Relaxed structures from a DFT study of an adlayer of CH3C on Ni(111)

They can include metastable forms and reference structures, such as a clean host or a free molecule. Learned potentials proposed many of the starting structures, and made any amorphous part.

A slab (C14H21Ni64, net moment 29.2 μB), relaxed in rev-vdW-DF2 with the first 32 atoms held:
99
Lattice="9.8909 0 0 -4.9455 8.5658 0 0 0 22.5" pbc="T T F"
Ni 0 0 6
Ni 2.473 0 6
Ni 4.946 0 6
Ni 7.418 0 6
Ni -1.236 2.141 6
Ni 1.236 2.141 6
Ni 3.709 2.141 6
Ni 6.182 2.141 6
Ni -2.473 4.283 6
Ni 0 4.283 6
Ni 2.473 4.283 6
Ni 4.946 4.283 6
Ni -3.709 6.424 6
Ni -1.236 6.424 6
Ni 1.236 6.424 6
Ni 3.709 6.424 6
Ni 0 1.428 8.019
Ni 2.473 1.428 8.019
Ni 4.946 1.428 8.019
Ni 7.418 1.428 8.019
Ni -1.236 3.569 8.019
Ni 1.236 3.569 8.019
Ni 3.709 3.569 8.019
Ni 6.182 3.569 8.019
Ni -2.473 5.71 8.019
Ni 0 5.71 8.019
Ni 2.473 5.71 8.019
Ni 4.946 5.71 8.019
Ni -3.709 7.852 8.019
Ni -1.236 7.852 8.019
Ni 1.236 7.852 8.019
Ni 3.709 7.852 8.019
Ni 1.242 0.71 10.035
Ni 3.734 0.705 10.02
Ni 8.661 0.701 10.044
Ni -0.005 2.849 10.046
Ni 2.471 2.849 10.012
Ni 7.421 2.849 10.024
Ni 4.954 2.857 10.013
Ni -1.228 4.992 10.025
Ni 1.229 4.989 10.024
Ni 3.709 4.995 10.016
Ni 6.185 5.011 10.044
Ni 2.477 7.138 10.031
Ni 6.198 0.705 10.058
Ni -2.475 7.121 10.05
Ni -0.008 7.144 10.053
Ni 4.949 7.147 10.06
Ni 3.705 2.135 12.03
Ni 7.404 4.26 12.046
Ni 1.241 6.406 12.024
Ni -2.417 8.558 12.011
Ni 8.619 2.122 12.067
Ni 1.262 2.161 12.095
Ni 6.168 2.165 12.093
Ni 2.467 4.264 12.055
Ni 4.949 4.267 12.067
Ni -1.24 6.397 12.13
Ni 3.704 6.373 12.083
Ni 0.057 0.032 12.248
Ni -0.005 4.267 12.228
Ni 2.505 8.512 12.238
Ni 4.985 0.021 12.276
Ni 6.146 6.44 12.314
C 8.668 0.813 13.347
C 4.887 1.607 13.297
C 1.334 3.549 13.305
C -1.361 4.968 13.301
C 4.801 5.574 13.317
C 1.259 7.649 13.342
C -3.496 8 13.349
C 8.671 0.973 14.824
C 4.854 1.823 14.771
C 1.462 3.532 14.788
C -1.555 4.907 14.777
C 4.597 5.505 14.79
C 1.223 7.406 14.81
C -3.189 8.181 14.797
H 1.81 0.687 15.047
H 4.408 2.802 15.001
H 3.76 4.834 15.035
H -2.209 7.736 15.039
H 2.305 2.903 15.113
H -1.79 3.877 15.096
H -2.388 5.553 15.094
H 1.977 6.657 15.104
H 0.232 7.033 15.116
H -0.301 1.467 15.17
H 7.816 1.581 15.166
H 5.867 1.828 15.208
H 1.624 4.55 15.183
H 4.352 6.497 15.208
H 4.266 1.045 15.287
H 0.549 3.149 15.272
H 5.493 5.129 15.313
H -0.655 5.227 15.328
H 3.669 8.564 15.339
H 1.42 8.318 15.392
H -3.941 7.723 15.46

A slab (C14H21Ni64, net moment 29.1 μB), relaxed in rev-vdW-DF2 with the first 32 atoms held:
99
Lattice="9.8909 0 0 -4.9455 8.5658 0 0 0 22.5" pbc="T T F"
Ni 0 0 6
Ni 2.473 0 6
Ni 4.946 0 6
Ni 7.418 0 6
Ni -1.236 2.141 6
Ni 1.236 2.141 6
Ni 3.709 2.141 6
Ni 6.182 2.141 6
Ni -2.473 4.283 6
Ni 0 4.283 6
Ni 2.473 4.283 6
Ni 4.946 4.283 6
Ni -3.709 6.424 6
Ni -1.236 6.424 6
Ni 1.236 6.424 6
Ni 3.709 6.424 6
Ni 0 1.428 8.019
Ni 2.473 1.428 8.019
Ni 4.946 1.428 8.019
Ni 7.418 1.428 8.019
Ni -1.236 3.569 8.019
Ni 1.236 3.569 8.019
Ni 3.709 3.569 8.019
Ni 6.182 3.569 8.019
Ni -2.473 5.71 8.019
Ni 0 5.71 8.019
Ni 2.473 5.71 8.019
Ni 4.946 5.71 8.019
Ni -3.709 7.852 8.019
Ni -1.236 7.852 8.019
Ni 1.236 7.852 8.019
Ni 3.709 7.852 8.019
Ni 1.244 0.712 10.025
Ni 3.725 0.712 10.021
Ni 6.186 0.713 10.038
Ni 8.654 0.717 10.015
Ni 0.003 2.863 10.016
Ni 2.48 2.854 10.019
Ni 7.421 2.852 10.047
Ni -1.237 4.996 10.038
Ni 1.229 5 10.04
Ni 3.722 4.987 10.035
Ni 6.174 4.989 10.046
Ni -2.469 7.133 10.018
Ni 4.94 7.128 10.014
Ni 4.962 2.848 10.065
Ni 2.483 7.107 10.051
Ni 0.012 7.157 10.059
Ni 0.011 0.009 12.031
Ni 2.47 4.267 12.023
Ni 2.522 8.516 12.003
Ni -1.198 2.125 12.091
Ni 1.25 2.132 12.062
Ni 3.681 2.131 12.072
Ni 7.4 4.287 12.082
Ni -3.671 6.44 12.079
Ni -1.241 6.422 12.059
Ni 1.227 6.403 12.14
Ni -2.473 8.542 12.055
Ni 4.939 4.244 12.249
Ni -0.009 4.276 12.225
Ni 4.957 0.049 12.308
Ni 6.246 2.111 12.251
Ni 3.759 6.405 12.261
C 6.434 0.589 13.339
C 3.525 0.775 13.302
C 0.047 2.746 13.297
C 3.551 4.886 13.337
C -0.072 5.788 13.312
C 5.103 7.274 13.282
C 6.281 3.604 13.362
C 6.746 0.409 14.787
C 3.373 0.918 14.776
C 0.091 2.621 14.779
C 6.418 3.669 14.84
C 3.318 4.794 14.805
C -0.224 5.921 14.789
C 5.277 7.405 14.756
H 7.697 0.904 15.042
H 2.375 1.304 15.03
H 1.913 7.903 15.021
H -3.96 8.257 14.987
H -0.02 1.572 15.097
H 3.034 3.768 15.094
H 2.507 5.473 15.113
H -1.234 5.607 15.106
H -0.084 6.965 15.106
H 4.112 1.627 15.188
H 1.047 3 15.181
H 7.301 3.11 15.185
H 6.526 4.71 15.189
H 5.754 6.511 15.192
H -0.708 3.207 15.261
H 5.541 3.235 15.35
H 0.504 5.303 15.34
H 4.312 7.557 15.269
H -1.442 8.52 15.297
H 4.209 5.067 15.389
H 5.968 0.82 15.451

A slab (C16H24Ni64, net moment 28.5 μB), relaxed in rev-vdW-DF2 with the first 32 atoms held:
104
Lattice="9.8909 0 0 -4.9455 8.5658 0 0 0 22.5" pbc="T T F"
Ni 0 0 6
Ni 2.473 0 6
Ni 4.946 0 6
Ni 7.418 0 6
Ni -1.236 2.141 6
Ni 1.236 2.141 6
Ni 3.709 2.141 6
Ni 6.182 2.141 6
Ni -2.473 4.283 6
Ni 0 4.283 6
Ni 2.473 4.283 6
Ni 4.946 4.283 6
Ni -3.709 6.424 6
Ni -1.236 6.424 6
Ni 1.236 6.424 6
Ni 3.709 6.424 6
Ni 0 1.428 8.019
Ni 2.473 1.428 8.019
Ni 4.946 1.428 8.019
Ni 7.418 1.428 8.019
Ni -1.236 3.569 8.019
Ni 1.236 3.569 8.019
Ni 3.709 3.569 8.019
Ni 6.182 3.569 8.019
Ni -2.473 5.71 8.019
Ni 0 5.71 8.019
Ni 2.473 5.71 8.019
Ni 4.946 5.71 8.019
Ni -3.709 7.852 8.019
Ni -1.236 7.852 8.019
Ni 1.236 7.852 8.019
Ni 3.709 7.852 8.019
Ni 1.242 0.711 10.035
Ni 3.709 0.714 10.024
Ni 6.186 0.71 10.034
Ni 8.658 0.712 10.046
Ni 0 2.855 10.025
Ni 2.477 2.852 10.034
Ni 4.949 2.853 10.046
Ni 7.424 2.853 10.035
Ni -1.232 4.993 10.034
Ni 1.239 4.995 10.046
Ni 3.714 4.994 10.034
Ni 6.181 4.997 10.025
Ni -2.47 7.136 10.046
Ni 0.005 7.136 10.034
Ni 2.472 7.138 10.024
Ni 4.95 7.135 10.034
Ni 4.942 0.002 12.066
Ni 1.232 2.143 12.067
Ni 6.214 2.122 12.077
Ni 2.505 4.264 12.077
Ni 7.414 4.285 12.067
Ni -1.204 6.405 12.077
Ni 3.705 6.426 12.066
Ni -4.913 8.547 12.078
Ni -1.226 2.134 12.172
Ni 3.72 2.135 12.17
Ni 0.011 4.277 12.171
Ni 4.955 4.276 12.172
Ni -3.699 6.418 12.171
Ni 1.247 6.417 12.171
Ni -2.462 8.559 12.171
Ni 2.483 8.559 12.17
C 3.781 0.672 13.312
C 7.38 1.447 13.322
C 0.071 2.814 13.313
C 3.671 3.589 13.322
C 6.253 4.955 13.313
C -0.037 5.731 13.322
C 2.545 7.096 13.312
C -3.746 7.873 13.322
C 3.856 0.63 14.79
C 7.319 1.479 14.801
C 0.143 2.774 14.791
C 3.609 3.62 14.801
C 6.326 4.914 14.791
C -0.098 5.766 14.801
C 2.621 7.053 14.79
C -3.807 7.907 14.802
H 1.125 0.368 15.187
H 6.431 0.961 15.184
H 4.75 1.142 15.167
H 0.162 1.744 15.17
H 7.299 2.505 15.189
H 2.719 3.105 15.184
H 1.037 3.286 15.169
H 6.344 3.884 15.169
H 3.592 4.647 15.188
H -0.99 5.256 15.187
H -2.671 5.425 15.169
H 2.64 6.024 15.167
H -0.108 6.793 15.186
H 5.194 7.394 15.186
H 3.516 7.565 15.166
H -1.07 8.166 15.168
H 8.19 0.988 15.256
H 2.991 1.121 15.256
H 4.479 3.128 15.256
H -0.724 3.265 15.255
H 0.771 5.269 15.256
H 5.46 5.406 15.255
H -2.937 7.412 15.256
H 1.756 7.545 15.257

A slab (C16H24Ni64, net moment 28.4 μB), relaxed in rev-vdW-DF2 with the first 32 atoms held:
104
Lattice="9.8909 0 0 -4.9455 8.5658 0 0 0 22.5" pbc="T T F"
Ni 0 0 6
Ni 2.473 0 6
Ni 4.946 0 6
Ni 7.418 0 6
Ni -1.236 2.141 6
Ni 1.236 2.141 6
Ni 3.709 2.141 6
Ni 6.182 2.141 6
Ni -2.473 4.283 6
Ni 0 4.283 6
Ni 2.473 4.283 6
Ni 4.946 4.283 6
Ni -3.709 6.424 6
Ni -1.236 6.424 6
Ni 1.236 6.424 6
Ni 3.709 6.424 6
Ni 0 1.428 8.019
Ni 2.473 1.428 8.019
Ni 4.946 1.428 8.019
Ni 7.418 1.428 8.019
Ni -1.236 3.569 8.019
Ni 1.236 3.569 8.019
Ni 3.709 3.569 8.019
Ni 6.182 3.569 8.019
Ni -2.473 5.71 8.019
Ni 0 5.71 8.019
Ni 2.473 5.71 8.019
Ni 4.946 5.71 8.019
Ni -3.709 7.852 8.019
Ni -1.236 7.852 8.019
Ni 1.236 7.852 8.019
Ni 3.709 7.852 8.019
Ni 1.243 0.703 10.024
Ni 3.708 0.712 10.03
Ni 6.192 0.714 10.037
Ni 8.655 0.714 10.049
Ni 0.004 2.853 10.015
Ni 2.49 2.856 10.025
Ni 7.43 2.852 10.043
Ni -1.234 4.99 10.023
Ni 1.245 4.995 10.047
Ni 3.719 4.997 10.041
Ni 6.183 4.997 10.027
Ni -2.479 7.141 10.04
Ni 0.006 7.134 10.025
Ni 2.469 7.138 10.039
Ni 4.943 7.131 10.037
Ni 4.958 2.851 10.055
Ni 1.267 2.132 12.012
Ni -1.22 6.411 12.03
Ni 0.014 8.561 12.045
Ni 6.244 2.118 12.104
Ni -2.475 4.289 12.07
Ni 0.017 4.275 12.14
Ni 2.517 4.258 12.085
Ni 3.69 6.429 12.094
Ni -4.912 8.548 12.056
Ni -1.184 2.145 12.199
Ni 3.74 2.128 12.179
Ni 4.963 4.276 12.181
Ni -3.704 6.423 12.176
Ni 1.221 6.405 12.202
Ni -2.452 8.557 12.216
Ni 2.492 8.559 12.198
C 3.834 0.66 13.318
C 7.432 1.454 13.345
C 0.173 2.826 13.287
C 3.685 3.58 13.333
C 6.26 4.962 13.321
C -0.117 5.713 13.303
C 2.511 7.09 13.338
C -3.779 7.88 13.328
C 0.487 2.815 14.74
C 4.035 0.611 14.787
C 7.451 1.504 14.828
C 3.638 3.596 14.816
C 6.334 4.936 14.802
C -0.398 5.7 14.762
C 2.517 7.028 14.82
C -3.956 7.917 14.801
H 1.128 1.96 14.993
H 1.038 3.72 15.018
H -0.954 4.797 15.037
H 0.63 0.328 15.149
H 4.779 1.351 15.101
H -1.02 6.558 15.052
H 5.196 7.174 15.122
H -0.545 8.196 15.118
H 8.32 0.963 15.232
H 7.523 2.539 15.191
H 2.848 2.951 15.21
H 6.514 3.921 15.183
H 3.47 4.608 15.209
H -2.761 5.582 15.182
H 2.458 5.989 15.174
H 1.651 7.561 15.242
H 3.112 0.83 15.347
H 6.555 1.057 15.28
H 4.582 3.243 15.251
H 5.398 5.282 15.258
H 3.418 7.477 15.259
H -3.024 7.692 15.343
H -0.403 2.763 15.384
H 0.508 5.728 15.385

A slab (C16H24Ni64, net moment 28.6 μB), relaxed in rev-vdW-DF2 with the first 32 atoms held:
104
Lattice="9.8909 0 0 -4.9455 8.5658 0 0 0 22.5" pbc="T T F"
Ni 0 0 6
Ni 2.473 0 6
Ni 4.946 0 6
Ni 7.418 0 6
Ni -1.236 2.141 6
Ni 1.236 2.141 6
Ni 3.709 2.141 6
Ni 6.182 2.141 6
Ni -2.473 4.283 6
Ni 0 4.283 6
Ni 2.473 4.283 6
Ni 4.946 4.283 6
Ni -3.709 6.424 6
Ni -1.236 6.424 6
Ni 1.236 6.424 6
Ni 3.709 6.424 6
Ni 0 1.428 8.019
Ni 2.473 1.428 8.019
Ni 4.946 1.428 8.019
Ni 7.418 1.428 8.019
Ni -1.236 3.569 8.019
Ni 1.236 3.569 8.019
Ni 3.709 3.569 8.019
Ni 6.182 3.569 8.019
Ni -2.473 5.71 8.019
Ni 0 5.71 8.019
Ni 2.473 5.71 8.019
Ni 4.946 5.71 8.019
Ni -3.709 7.852 8.019
Ni -1.236 7.852 8.019
Ni 1.236 7.852 8.019
Ni 3.709 7.852 8.019
Ni 3.716 0.698 10.029
Ni 6.186 0.698 10.036
Ni 8.659 0.709 10.028
Ni 2.487 2.844 10.026
Ni 0.015 2.857 10.034
Ni 4.95 2.857 10.027
Ni 7.421 2.861 10.02
Ni -1.237 4.985 10.043
Ni 1.239 4.989 10.027
Ni 3.725 4.993 10.008
Ni -0.019 7.128 10.038
Ni 2.464 7.148 10.012
Ni 4.951 7.153 10.042
Ni 1.248 0.712 10.058
Ni 6.191 5.011 10.069
Ni -2.486 7.132 10.078
Ni 6.2 2.122 12.024
Ni -1.215 2.155 12.019
Ni 2.507 4.276 12.048
Ni 1.25 6.416 12.036
Ni 3.666 6.412 11.998
Ni 3.746 2.115 12.072
Ni 1.278 2.186 12.118
Ni -1.262 6.375 12.099
Ni 0.037 0.047 12.2
Ni 7.461 0.003 12.213
Ni 7.403 4.246 12.217
Ni 0.028 4.286 12.212
Ni 4.947 4.254 12.162
Ni 0.055 8.522 12.172
Ni -2.418 8.559 12.186
Ni 6.086 6.445 12.308
C 3.794 0.768 13.316
C 8.687 0.873 13.311
C 6.135 3.4 13.312
C 1.364 3.599 13.305
C -1.239 5.024 13.346
C 4.653 5.665 13.307
C 1.298 7.716 13.316
C -3.649 7.957 13.406
C 3.911 0.853 14.792
C 8.757 1.177 14.762
C 5.994 3.233 14.782
C 1.533 3.64 14.781
C -1.264 5.094 14.828
C 4.349 5.713 14.76
C 1.31 7.514 14.787
C -3.626 8.027 14.888
H -0.118 1.476 15.042
H 8.097 2.011 15.028
H 3.671 4.898 15.043
H 3.846 6.657 15.011
H 4.923 1.135 15.085
H 6.401 2.269 15.117
H 2.508 3.225 15.081
H 4.938 3.249 15.08
H 1.992 6.699 15.069
H 1.569 0.471 15.237
H 3.221 1.588 15.233
H 1.486 4.674 15.158
H -2.169 5.609 15.189
H -0.396 5.631 15.231
H 0.314 7.254 15.165
H 0.753 3.073 15.317
H -1.25 4.087 15.277
H -2.875 7.339 15.31
H 5.305 7.768 15.338
H 1.625 8.416 15.335
H -1.244 8.453 15.271
H 8.486 0.319 15.4
H 6.509 4.016 15.354
H 5.244 5.637 15.395

A slab (C16H24Ni64, net moment 28.9 μB), relaxed in rev-vdW-DF2 with the first 32 atoms held:
104
Lattice="9.8909 0 0 -4.9455 8.5658 0 0 0 22.5" pbc="T T F"
Ni 0 0 6
Ni 2.473 0 6
Ni 4.946 0 6
Ni 7.418 0 6
Ni -1.236 2.141 6
Ni 1.236 2.141 6
Ni 3.709 2.141 6
Ni 6.182 2.141 6
Ni -2.473 4.283 6
Ni 0 4.283 6
Ni 2.473 4.283 6
Ni 4.946 4.283 6
Ni -3.709 6.424 6
Ni -1.236 6.424 6
Ni 1.236 6.424 6
Ni 3.709 6.424 6
Ni 0 1.428 8.019
Ni 2.473 1.428 8.019
Ni 4.946 1.428 8.019
Ni 7.418 1.428 8.019
Ni -1.236 3.569 8.019
Ni 1.236 3.569 8.019
Ni 3.709 3.569 8.019
Ni 6.182 3.569 8.019
Ni -2.473 5.71 8.019
Ni 0 5.71 8.019
Ni 2.473 5.71 8.019
Ni 4.946 5.71 8.019
Ni -3.709 7.852 8.019
Ni -1.236 7.852 8.019
Ni 1.236 7.852 8.019
Ni 3.709 7.852 8.019
Ni 3.719 0.712 10.023
Ni 6.189 0.694 10.018
Ni 8.661 0.711 10.01
Ni 4.931 2.848 10.032
Ni 0 2.874 10.047
Ni 7.413 2.863 10.011
Ni -1.24 4.996 10.023
Ni 6.176 4.981 10.04
Ni -2.47 7.15 10
Ni 0.025 7.136 10.031
Ni 4.948 7.133 10.024
Ni 1.234 0.737 10.052
Ni 2.458 2.856 10.082
Ni 1.246 4.994 10.059
Ni 3.713 4.986 10.065
Ni 2.508 7.113 10.055
Ni 6.198 2.11 12.004
Ni 8.618 2.126 12.024
Ni -3.642 6.423 12.014
Ni -1.232 6.466 11.999
Ni 2.469 0.006 12.052
Ni 3.684 2.109 12.11
Ni 1.282 6.459 12.115
Ni -4.943 8.563 12.117
Ni 2.488 8.551 12.054
Ni 4.959 0.004 12.226
Ni 4.991 4.208 12.204
Ni -2.456 4.274 12.204
Ni 2.482 4.282 12.198
Ni -0.016 4.355 12.198
Ni 1.144 2.179 12.297
Ni 3.825 6.377 12.292
C 3.613 0.705 13.3
C -0.231 1.368 13.311
C 6.256 3.372 13.312
C -1.281 5.198 13.299
C 5.208 7.188 13.299
C 1.347 7.863 13.309
C 1.222 3.689 13.405
C 3.744 4.871 13.404
C -1.301 5.515 14.749
C 5.544 7.197 14.747
C 3.462 0.718 14.78
C -0.561 1.349 14.76
C 6.28 3.067 14.764
C 1.496 7.862 14.79
C 1.137 3.773 14.884
C 3.822 4.79 14.884
H 8.649 0.519 14.984
H 7.022 2.29 14.984
H -2.031 6.304 14.963
H 6.047 6.267 15.039
H -3.662 8.022 14.973
H 2.532 1.227 15.081
H -1.067 2.274 15.062
H 5.307 2.696 15.109
H -0.322 5.875 15.088
H 2.417 7.34 15.096
H 6.484 0.323 15.189
H 0.127 3.572 15.243
H 3.557 3.788 15.242
H 1.401 4.775 15.243
H 4.83 4.992 15.248
H -1.508 8.261 15.19
H 4.3 1.232 15.278
H 0.649 7.368 15.294
H 0.325 1.243 15.407
H 1.8 3.051 15.387
H 6.525 3.942 15.388
H -1.557 4.648 15.38
H 3.155 5.513 15.381
H 4.661 7.303 15.397

A slab (C18H27Ni64, net moment 28.1 μB), relaxed in rev-vdW-DF2 with the first 32 atoms held:
109
Lattice="9.8909 0 0 -4.9455 8.5658 0 0 0 22.5" pbc="T T F"
Ni 0 0 6
Ni 2.473 0 6
Ni 4.946 0 6
Ni 7.418 0 6
Ni -1.236 2.141 6
Ni 1.236 2.141 6
Ni 3.709 2.141 6
Ni 6.182 2.141 6
Ni -2.473 4.283 6
Ni 0 4.283 6
Ni 2.473 4.283 6
Ni 4.946 4.283 6
Ni -3.709 6.424 6
Ni -1.236 6.424 6
Ni 1.236 6.424 6
Ni 3.709 6.424 6
Ni 0 1.428 8.019
Ni 2.473 1.428 8.019
Ni 4.946 1.428 8.019
Ni 7.418 1.428 8.019
Ni -1.236 3.569 8.019
Ni 1.236 3.569 8.019
Ni 3.709 3.569 8.019
Ni 6.182 3.569 8.019
Ni -2.473 5.71 8.019
Ni 0 5.71 8.019
Ni 2.473 5.71 8.019
Ni 4.946 5.71 8.019
Ni -3.709 7.852 8.019
Ni -1.236 7.852 8.019
Ni 1.236 7.852 8.019
Ni 3.709 7.852 8.019
Ni 3.697 0.716 9.997
Ni 6.198 0.679 10.031
Ni 4.946 2.844 9.957
Ni 7.435 2.844 10.019
Ni 2.438 2.864 10.036
Ni -1.23 4.993 10.045
Ni 1.238 4.989 10.041
Ni 3.719 5.007 9.995
Ni 6.223 5.008 10.004
Ni -0.008 7.134 10.032
Ni -2.468 7.16 10.032
Ni 1.212 0.737 10.112
Ni 8.654 0.695 10.119
Ni -0.014 2.86 10.084
Ni 2.485 7.128 10.052
Ni 4.952 7.158 10.065
Ni 5.043 4.243 11.906
Ni 6.149 2.106 11.953
Ni 3.72 2.198 11.955
Ni -3.659 6.397 12.049
Ni 4.883 0.046 12.119
Ni 2.593 4.326 12.124
Ni -1.262 6.416 12.112
Ni 1.222 6.417 12.062
Ni 2.49 0.056 12.159
Ni 8.635 2.085 12.243
Ni 7.421 4.199 12.205
Ni -0.011 4.363 12.248
Ni 3.772 6.395 12.19
Ni 1.227 2.295 12.294
Ni 2.406 8.479 12.298
Ni -4.901 8.549 12.469
C 4.007 4.878 13.234
C 3.702 0.945 13.259
C 7.21 2.662 13.297
C 0.967 7.718 13.317
C 1.363 3.885 13.385
C -1.34 5.08 13.368
C -3.473 7.665 13.354
C 0.021 1.546 13.487
C 3.637 7.712 13.471
C 4.456 4.649 14.635
C 3.674 1.278 14.706
C 6.933 2.368 14.729
H 5.538 4.828 14.674
H 6.487 1.369 14.785
C 1.544 4.209 14.83
C -1.503 4.995 14.844
C -3.288 7.442 14.807
H -0.479 7.487 14.817
C 0.609 7.532 14.75
H 2.935 2.068 14.87
H 4.284 3.611 14.933
H 2.045 5.178 14.894
C 3.469 7.609 14.942
C 0.13 1.675 14.96
H -2.237 7.248 15.037
H 4.643 1.653 15.053
H -2.555 5.082 15.141
H 6.235 3.08 15.186
H -1.182 4.013 15.203
H 0.992 6.603 15.183
H 6.04 6.57 15.162
H 2.845 6.754 15.213
H 1.175 1.595 15.285
H -0.21 2.652 15.312
H 3.402 0.445 15.366
H 7.824 2.345 15.366
H 2.187 3.499 15.37
H 0.621 4.292 15.408
H 3.987 5.286 15.396
H -0.935 5.744 15.409
H -3.597 8.298 15.419
H 0.936 8.352 15.408
H 2.963 8.493 15.355
H -0.438 0.927 15.519
H 4.412 7.488 15.483

A slab (C18H27Ni64, net moment 28.2 μB), relaxed in rev-vdW-DF2 with the first 32 atoms held:
109
Lattice="9.8909 0 0 -4.9455 8.5658 0 0 0 22.5" pbc="T T F"
Ni 0 0 6
Ni 2.473 0 6
Ni 4.946 0 6
Ni 7.418 0 6
Ni -1.236 2.141 6
Ni 1.236 2.141 6
Ni 3.709 2.141 6
Ni 6.182 2.141 6
Ni -2.473 4.283 6
Ni 0 4.283 6
Ni 2.473 4.283 6
Ni 4.946 4.283 6
Ni -3.709 6.424 6
Ni -1.236 6.424 6
Ni 1.236 6.424 6
Ni 3.709 6.424 6
Ni 0 1.428 8.019
Ni 2.473 1.428 8.019
Ni 4.946 1.428 8.019
Ni 7.418 1.428 8.019
Ni -1.236 3.569 8.019
Ni 1.236 3.569 8.019
Ni 3.709 3.569 8.019
Ni 6.182 3.569 8.019
Ni -2.473 5.71 8.019
Ni 0 5.71 8.019
Ni 2.473 5.71 8.019
Ni 4.946 5.71 8.019
Ni -3.709 7.852 8.019
Ni -1.236 7.852 8.019
Ni 1.236 7.852 8.019
Ni 3.709 7.852 8.019
Ni 3.705 0.704 10.028
Ni 6.173 0.676 10.039
Ni 4.931 2.841 9.957
Ni 7.437 2.83 9.998
Ni 2.444 2.861 10.048
Ni -1.211 5.004 10.016
Ni 3.701 5.005 9.998
Ni 6.197 5.005 9.954
Ni -2.442 7.142 10.039
Ni 1.234 0.727 10.078
Ni 8.667 0.704 10.068
Ni -0.006 2.86 10.078
Ni 1.242 5.021 10.088
Ni 0.013 7.135 10.08
Ni 2.484 7.138 10.072
Ni 4.939 7.148 10.058
Ni 6.143 2.155 11.941
Ni 5.031 4.233 11.901
Ni 7.402 4.25 11.944
Ni 3.725 2.165 12.004
Ni -3.657 6.356 11.98
Ni 7.429 0.052 12.214
Ni 0 4.309 12.213
Ni 2.556 4.287 12.152
Ni 3.792 6.343 12.218
Ni -2.484 8.548 12.196
Ni 4.876 0.015 12.273
Ni 8.625 2.116 12.266
Ni 1.218 2.224 12.29
Ni -1.183 6.367 12.271
Ni 1.334 6.521 12.329
Ni -4.885 8.535 12.285
C 3.601 0.934 13.32
C 7.15 1.567 13.297
C -1.452 4.811 13.299
C 3.987 4.764 13.258
C -3.636 7.574 13.309
C 0.001 1.429 13.436
C 1.32 3.767 13.394
C 2.744 7.249 13.418
C 0.009 7.153 13.461
C 6.751 1.746 14.716
C 4.313 4.461 14.678
C -1.776 4.573 14.728
C -3.567 7.22 14.747
C 3.437 1.159 14.777
H 6.21 2.691 14.84
H 5.396 4.548 14.836
C -0.006 1.411 14.918
H 2.723 1.971 14.924
H 4.051 3.426 14.915
C 1.355 4.023 14.858
H 7.043 4.709 14.905
C -0.006 7.148 14.944
C 2.934 7.308 14.891
H 6.062 0.948 15.009
H -1.553 3.539 15
H 1.804 5.005 15.025
H 5.614 6.42 14.983
H -2.579 6.823 14.989
H 3.997 7.254 15.143
H 3.041 0.289 15.312
H 9.307 0.573 15.317
H 1.009 1.339 15.327
H 4.368 1.449 15.28
H -0.431 2.325 15.347
H 0.368 4.031 15.325
H 2.536 8.223 15.338
H 7.576 1.737 15.441
H 1.964 3.314 15.436
H 3.827 5.102 15.426
H -1.252 5.223 15.44
H 0.434 6.231 15.353
H 2.447 6.482 15.427
H -1.017 7.225 15.357
H -3.769 8.046 15.439
H 0.555 7.984 15.376

A slab (C18H27Ni64, net moment 28.4 μB), relaxed in rev-vdW-DF2 with the first 32 atoms held:
109
Lattice="9.8909 0 0 -4.9455 8.5658 0 0 0 22.5" pbc="T T F"
Ni 0 0 6
Ni 2.473 0 6
Ni 4.946 0 6
Ni 7.418 0 6
Ni -1.236 2.141 6
Ni 1.236 2.141 6
Ni 3.709 2.141 6
Ni 6.182 2.141 6
Ni -2.473 4.283 6
Ni 0 4.283 6
Ni 2.473 4.283 6
Ni 4.946 4.283 6
Ni -3.709 6.424 6
Ni -1.236 6.424 6
Ni 1.236 6.424 6
Ni 3.709 6.424 6
Ni 0 1.428 8.019
Ni 2.473 1.428 8.019
Ni 4.946 1.428 8.019
Ni 7.418 1.428 8.019
Ni -1.236 3.569 8.019
Ni 1.236 3.569 8.019
Ni 3.709 3.569 8.019
Ni 6.182 3.569 8.019
Ni -2.473 5.71 8.019
Ni 0 5.71 8.019
Ni 2.473 5.71 8.019
Ni 4.946 5.71 8.019
Ni -3.709 7.852 8.019
Ni -1.236 7.852 8.019
Ni 1.236 7.852 8.019
Ni 3.709 7.852 8.019
Ni 3.707 0.704 9.997
Ni 4.957 2.844 9.953
Ni 7.436 2.832 10.007
Ni 2.458 2.876 10.013
Ni -1.215 4.994 10.015
Ni 3.706 5.021 10.011
Ni 6.202 5.018 9.98
Ni -2.462 7.145 10.032
Ni 1.219 0.711 10.066
Ni 6.19 0.677 10.053
Ni 8.648 0.688 10.114
Ni -0.013 2.856 10.058
Ni 1.244 4.997 10.064
Ni 0.012 7.126 10.059
Ni 2.47 7.14 10.123
Ni 4.935 7.155 10.077
Ni 3.74 2.186 11.93
Ni 5.038 4.246 11.906
Ni 6.162 2.157 11.981
Ni 7.408 4.25 12.002
Ni 2.498 0.023 12.146
Ni 4.879 0.007 12.147
Ni 1.263 2.186 12.057
Ni -3.678 6.396 12.052
Ni -1.241 6.381 12.121
Ni 8.643 2.121 12.213
Ni -0.013 4.269 12.249
Ni 2.601 4.273 12.176
Ni 1.239 6.329 12.256
Ni 3.752 6.416 12.264
Ni 7.299 0.004 12.535
Ni -4.906 8.556 12.494
C 3.683 0.949 13.241
C 4.05 4.865 13.267
C -1.43 4.957 13.286
C 0.125 1.656 13.38
C 7.235 1.719 13.368
C 1.342 4.795 13.393
C -3.476 7.668 13.356
C 0.912 7.707 13.441
C 3.67 7.741 13.573
C 3.675 1.364 14.666
C 4.495 4.662 14.675
H 5.593 4.66 14.679
C 0.291 1.81 14.843
C 7.022 2.078 14.791
H 3.01 2.23 14.773
C -1.592 4.914 14.759
C -3.271 7.452 14.808
H 6.441 3.003 14.871
C 1.534 4.632 14.857
C 0.55 7.6 14.878
H 4.67 1.689 14.982
H -2.215 7.276 15.026
H -0.536 7.513 14.969
H 1.34 1.687 15.134
H 1.975 3.654 15.08
H 4.173 3.698 15.082
H -2.644 4.988 15.057
C 3.541 7.682 15.053
H -0.008 2.801 15.195
H -1.225 3.97 15.172
H 6.076 6.573 15.173
H 7.954 2.232 15.346
H 2.242 5.362 15.257
H -1.055 5.72 15.273
H 3.337 0.598 15.377
H -0.279 1.073 15.419
H 6.473 1.31 15.35
H 4.174 5.435 15.382
H 0.982 6.732 15.378
H 2.87 6.874 15.36
H -3.585 8.309 15.419
H 8.03 0.028 15.459
H 0.618 4.714 15.453
H 0.835 8.468 15.487
H 4.482 7.526 15.589
